Relaxed structures: I4/mmm In(101) on R32 Ni3S2(10-11)

5 cells of In(101) on 3 of Ni3S2(10-11), with [1-3-1] along [10-1-2]; the film is strained by +2.2% and −0.4% in the plane and −1.3% along its normal. The learned potential PET-MAD placed the film on the substrate, for up to three pairs of terminations. DFT then relaxed up to 6 Å on each side of the interface, with the rest of the substrate held and the rest of the film rigid, and the same atoms of each slab alone.

The interface (In25Ni27S18), relaxed in r2SCAN+rVV10:
70
Lattice="4.0603 4.0212 0 -8.0037 4.0212 0 0 0 36" pbc="T T F"
S 1.015 1.051 6.531
S -2.967 5.072 6.531
S 1.054 5.072 6.531
Ni -4.988 4.24 6.664
Ni -0.966 4.24 6.664
Ni 3.055 4.24 6.664
Ni -2.924 3.072 7.523
Ni 1.098 3.072 7.523
Ni -2.885 7.093 7.523
Ni 0.121 1.109 8.621
S -4.921 3.098 8.554
S -0.9 3.098 8.554
S 3.122 3.098 8.554
Ni -3.861 5.13 8.621
Ni 0.16 5.13 8.621
Ni -4.949 4.065 10.553
Ni -0.928 4.065 10.553
Ni 3.094 4.065 10.553
S -6.937 5.063 10.598
S -2.916 5.063 10.598
S 1.106 5.063 10.598
Ni -2.927 3.034 11.577
Ni 1.094 3.034 11.577
Ni -2.888 7.055 11.577
S -4.951 3.049 12.55
Ni 0.042 1.053 12.61
S -0.928 3.049 12.552
Ni -3.939 5.077 12.591
Ni 0.081 5.069 12.601
S -4.912 7.079 12.564
Ni -5.019 4.046 14.527
S 0.984 1.019 14.642
Ni -0.995 4.027 14.552
Ni 3.026 4.039 14.572
S -2.991 5.026 14.604
S 1.02 5.007 14.624
Ni -3.011 2.977 15.602
Ni -2.937 7.029 15.607
Ni 1.046 3.003 15.687
S -1.02 3.027 16.508
S -5.002 3.069 16.509
S -4.92 7.064 16.558
Ni -0.083 1.033 16.731
Ni -4.035 5.042 16.669
Ni -0.083 5.041 16.747
In -2.098 5.237 18.547
In 0.864 2.888 18.688
In -2.718 1.948 18.799
In -5.064 4.489 19.099
In 3.934 3.936 19.24
In -1.061 3.779 21.199
In -4.264 2.949 21.62
In 2.123 4.739 21.729
In -3.325 6.154 21.66
In 1.349 1.566 21.768
In -0.545 2.143 24.361
In 2.68 2.948 24.361
In -6.159 3.752 24.361
In -2.934 4.556 24.361
In 0.29 5.36 24.361
In -0.003 0.252 26.95
In -2.393 2.665 26.95
In 0.832 3.469 26.95
In -4.782 5.078 26.95
In -1.557 5.882 26.95
In 1.375 1.596 29.635
In -4.239 3.205 29.635
In -1.014 4.009 29.635
In 2.21 4.813 29.635
In -3.404 6.422 29.635

The strained slab of I4/mmm In(101) alone (In25), relaxed in r2SCAN+rVV10:
25
Lattice="4.0603 4.0212 0 -8.0037 4.0212 0 0 0 24" pbc="T T F"
In -0.104 0.114 6.617
In -2.493 2.527 6.62
In 0.732 3.331 6.617
In -4.883 4.939 6.619
In -1.658 5.743 6.62
In 1.343 1.559 9.312
In -4.271 3.168 9.313
In -1.045 3.971 9.313
In 2.18 4.776 9.312
In -3.435 6.385 9.312
In -0.569 2.132 11.993
In 2.656 2.937 11.993
In -6.183 3.741 11.993
In -2.958 4.545 11.993
In 0.266 5.349 11.993
In -0.027 0.241 14.582
In -2.416 2.654 14.582
In 0.808 3.458 14.582
In -4.806 5.067 14.582
In -1.581 5.871 14.582
In 1.351 1.585 17.267
In -4.263 3.194 17.267
In -1.038 3.998 17.267
In 2.187 4.802 17.267
In -3.428 6.411 17.267
